Relaxed surfaces of ZnV2O6 (C2/m)

Miller indices refer to the conventional cell with roughly a = 9.3 Å, b = 3.5 Å, c = 6.6 Å, beta = 111.4°. A slab's termination, or an adsorbate's site, needn't be the most stable one. Unless it was free, the lattice is the bulk crystal's, which may come from another functional.

A (20-1) slab (36 O, 12 V and 6 Zn atoms), relaxed in r2SCAN:
54
Lattice="3.478 0 0 0 13.2808 0 0 0 28.8917" pbc="T T F"
O 3.204 4.345 7.277
O 2.028 10.986 7.277
V 3.193 4.109 8.828
V 2.04 10.75 8.828
O 3.137 2.379 9.14
O 2.096 9.02 9.14
O 1.467 4.594 9.257
O 0.288 11.234 9.257
Zn 1.446 1.813 10.019
Zn 0.309 8.453 10.019
O 0.328 0.419 10.788
O 3.229 5.002 10.808
O 1.427 7.06 10.788
O 2.004 11.642 10.808
V 1.481 5.455 11.207
V 0.273 12.095 11.207
O 1.661 2.924 11.621
O 0.093 9.565 11.621
O 1.583 5.413 12.878
O 0.172 12.053 12.878
V 1.758 2.68 13.27
V 3.475 9.32 13.27
O 1.798 1.046 13.541
O 3.434 7.687 13.541
O 0.006 3.149 13.653
O 1.749 9.79 13.653
Zn 1.721 6.63 14.412
Zn 0.034 13.271 14.412
O 1.749 3.471 15.171
O 0.006 10.112 15.171
O 3.434 5.574 15.283
O 1.798 12.215 15.283
V 3.475 3.94 15.554
V 1.758 10.581 15.554
O 0.172 1.208 15.946
O 1.583 7.848 15.946
O 0.093 3.696 17.203
O 1.661 10.337 17.203
V 0.273 1.166 17.617
V 1.481 7.806 17.617
O 2.004 1.619 18.016
O 1.427 6.201 18.036
O 3.229 8.259 18.016
O 0.328 12.842 18.036
Zn 0.309 4.808 18.805
Zn 1.446 11.448 18.805
O 0.288 2.027 19.567
O 1.467 8.667 19.567
O 2.096 4.241 19.684
O 3.137 10.881 19.684
V 2.04 2.511 19.996
V 3.193 9.152 19.996
O 2.028 2.275 21.547
O 3.204 8.916 21.547

A (201) slab (24 O, 8 V and 4 Zn atoms), relaxed in r2SCAN:
36
Lattice="3.478 0 0 -1.739 9.3159 0 0 0 27.4247" pbc="T T F"
O 0 2.784 7.16
O 0 7.623 8.569
V 0 2.499 8.702
O 0 0.326 8.85
O 1.739 1.903 9.079
V 0 9.163 9.253
Zn 0 5.907 9.363
O 0 4.051 9.482
O 1.739 6.278 10.467
O 0 8.912 10.907
O 0 1.833 11.567
O 1.739 3.865 12.005
V 1.739 5.954 12.114
Zn 1.739 9.296 12.172
V 0 3.31 12.308
O 0 5.438 12.344
O 1.739 7.447 12.878
O 1.739 0.415 13.479
O 0 3.034 13.946
O 1.739 5.317 14.547
V 1.739 0.139 15.117
O 0 7.327 15.081
Zn 1.739 3.469 15.253
V 1.739 6.81 15.31
O 1.739 8.899 15.42
O 1.739 1.615 15.858
O 0 3.853 16.518
O 1.739 6.487 16.958
O 0 8.713 17.943
Zn 0 6.857 18.062
V 0 3.602 18.172
O 0 1.545 18.345
O 1.739 3.122 18.575
V 1.739 0.949 18.722
O 0 5.142 18.856
O 1.739 0.665 20.264

A (100) slab (36 O, 12 V and 6 Zn atoms), relaxed in r2SCAN with the first 20 atoms held:
54
Lattice="6.6322 0 0 0 6.9561 0 0 0 27.59" pbc="T T F"
Zn 1.609 1.739 11.623
Zn 1.609 5.217 11.623
O 3.538 1.739 11.952
O 3.538 5.217 11.952
O 1.368 0 12.963
O 1.368 3.478 12.963
O 5.102 0 13.31
V 4.49 1.739 13.325
O 5.102 3.478 13.31
V 4.49 5.217 13.325
V 0.337 0 14.265
O 6.358 1.739 14.28
V 0.337 3.478 14.265
O 6.358 5.217 14.28
O 3.46 1.739 14.627
O 3.46 5.217 14.627
O 1.29 0 15.638
O 1.29 3.478 15.638
Zn 3.218 0 15.967
Zn 3.218 3.478 15.967
O 2.286 0 7.514
O 2.022 3.478 7.679
Zn 0.498 0 8.057
O 6.35 1.611 8.593
O 6.351 5.344 8.594
V 2.997 0 9.04
O 3.545 1.745 9.013
V 2.849 3.478 9.029
O 3.546 5.21 9.012
V 5.372 1.754 9.928
O 4.828 3.478 9.93
V 5.373 5.202 9.928
O 4.732 0 9.977
O 1.777 6.955 10.188
O 1.771 3.479 10.335
O 6.313 1.698 11.305
O 6.311 5.258 11.306
O 5.147 3.519 16.285
O 5.149 6.915 16.284
O 3.057 1.738 17.255
O 3.051 5.218 17.402
O 0.096 5.217 17.613
V 6.087 0.015 17.662
O 0 1.739 17.66
V 6.088 3.463 17.662
V 1.83 5.217 18.55
O 1.282 0.007 18.578
V 1.979 1.739 18.561
O 1.283 3.472 18.577
O 5.11 3.606 18.997
O 5.109 6.829 18.996
Zn 4.329 5.217 19.533
O 2.805 1.739 19.911
O 2.542 5.217 20.076

A (111) slab (30 O, 10 V and 5 Zn atoms), relaxed in r2SCAN with the first 13 atoms held:
45
Lattice="4.9476 0 0 -0.9347 7.4303 0 0 0 26.888" pbc="T T F"
O 1.071 3.751 11.432
O 2.304 6.186 11.358
O 1.72 1.898 12.731
O 3.706 4.042 12.805
O -0.448 6.893 12.805
V 0.273 3.383 13.053
Zn 2.79 5.649 13.444
V 1.294 0.484 13.835
O 1.081 4.404 14.083
O 1.875 7.255 14.083
O -0.152 1.969 14.157
O 0.497 0.116 15.456
O 3.277 5.111 15.53
O 3.618 5.444 6.824
O 2.347 0.13 6.972
O 2.508 2.903 7.315
V 2.723 6.762 7.59
Zn 1.208 1.604 8.013
V 3.444 4.02 8.056
O -0.011 3.332 8.221
O 4.64 0.419 8.455
O 2.15 5.571 8.73
O 2.829 3.661 9.88
O 1.687 1.233 10.037
O -0.056 5.81 10.132
V 1.455 5.162 10.379
Zn 4.944 0.014 10.693
V 2.502 2.292 11.043
O 4.016 1.625 11.274
O 2.5 2.242 15.614
V 4.014 1.575 15.845
Zn 1.571 3.853 16.195
V 4.126 6.135 16.509
O 0.689 5.487 16.756
O -0.119 2.634 16.851
O 3.686 0.206 17.008
O 3.431 5.726 18.158
O 1.876 3.447 18.433
O 1.579 0.535 18.667
V 2.137 7.277 18.832
Zn 0.36 2.262 18.875
V 2.858 4.535 19.298
O 4.008 0.963 19.573
O 4.169 3.737 19.916
O 1.963 5.853 20.064
